Relaxed crystal structures

CaAl2N2 (P63/mmc), relaxed in r2SCAN:
{"group": "P6_3/mmc", "cell": {"a": 3.124, "c": 15.197}, "sites": [["Ca", "2a", 0, 0, 0], ["Al", "4f", "1/3", "2/3", 0.6641], ["N", "4f", "1/3", "2/3", 0.1088]]}

Ca2Al3C4 (R-3m), relaxed in r2SCAN:
{"group": "R-3m", "cell": {"a": 3.493, "c": 68.593}, "sites": [["Ca", "6c", 0, 0, 0.0454], ["Ca", "6c", 0, 0, 0.1362], ["Al", "6c", 0, 0, 0.3455], ["Al", "6c", 0, 0, 0.7452], ["Al", "6c", 0, 0, 0.4363], ["C", "6c", 0, 0, 0.6858], ["C", "6c", 0, 0, 0.405], ["C", "6c", 0, 0, 0.7765], ["C", "6c", 0, 0, 0.491]]}

Ca3Al6N8 (Pbam), relaxed in r2SCAN:
{"group": "Pbam", "cell": {"a": 23.13, "b": 5.603, "c": 3.219}, "sites": [["Ca", "2a", 0, 0, 0], ["Ca", "4h", 0.1188, 0.9186, 0.5], ["Al", "4h", 0.4522, 0.9, 0.5], ["Al", "4g", 0.3362, 0.8726, 0], ["Al", "4h", 0.2749, 0.1464, 0.5], ["N", "4h", 0.2957, 0.799, 0.5], ["N", "4g", 0.4118, 0.7622, 0], ["N", "4h", 0.5302, 0.7793, 0.5], ["N", "4g", 0.6825, 0.7952, 0]]}

CaAl2S3 (C2/m), relaxed in r2SCAN:
{"group": "C2/m", "cell": {"a": 19.546, "b": 3.717, "c": 9.375, "beta": 120.08}, "sites": [["Ca", "4i", 0.3429, 0, 0.4679], ["Al", "4i", 0.1313, 0, 0.1637], ["Al", "4i", 0.9253, 0, 0.1503], ["S", "4i", 0.0624, 0, 0.3022], ["S", "4i", 0.7157, 0, 0.2965], ["S", "4i", 0.3862, 0, 0.2311]]}

CaAl2C2 (P63/mmc), relaxed in r2SCAN:
{"group": "P6_3/mmc", "cell": {"a": 3.448, "c": 12.625}, "sites": [["Ca", "2b", 0, 0, 0.25], ["Al", "4f", "1/3", "2/3", 0.9329], ["C", "4f", "1/3", "2/3", 0.1043]]}

Ca2Al3C4 (C2/m), relaxed in r2SCAN:
{"group": "C2/m", "cell": {"a": 6.057, "b": 3.493, "c": 22.67, "beta": 93.19}, "sites": [["Ca", "4i", 0.0287, 0, 0.1375], ["Ca", "4i", 0.0882, 0, 0.4127], ["Al", "4i", 0.3411, 0, 0.037], ["Al", "4i", 0.7164, 0, 0.2381], ["Al", "4i", 0.3988, 0, 0.3121], ["C", "4i", 0.6787, 0, 0.0579], ["C", "4i", 0.3788, 0, 0.2172], ["C", "4i", 0.7363, 0, 0.3329], ["C", "4i", 0.4359, 0, 0.4776]]}

CaAl2C2 (Pnma), relaxed in r2SCAN:
{"group": "Pnma", "cell": {"a": 8.364, "b": 3.42, "c": 8.824}, "sites": [["Ca", "4c", 0.2606, 0.25, 0.3291], ["Al", "4c", 0.0433, 0.25, 0.6116], ["Al", "4c", 0.1021, 0.25, 0.0587], ["C", "4c", -0.0079, 0.25, 0.844], ["C", "4c", 0.3457, 0.25, 0.0367]]}

CaAlC (R-3m), relaxed in r2SCAN:
{"group": "R-3m", "cell": {"a": 3.51, "c": 28.411}, "sites": [["Ca", "6c", 0, 0, 0.1086], ["Al", "6c", 0, 0, 0.3627], ["C", "6c", 0, 0, 0.7125]]}

CaAl2C2 (I4/mmm), relaxed in r2SCAN:
{"group": "I4/mmm", "cell": {"a": 3.55, "c": 10.803}, "sites": [["Ca", "2a", 0, 0, 0], ["Al", "4d", 0, 0.5, 0.25], ["C", "4e", 0, 0, 0.3403]]}
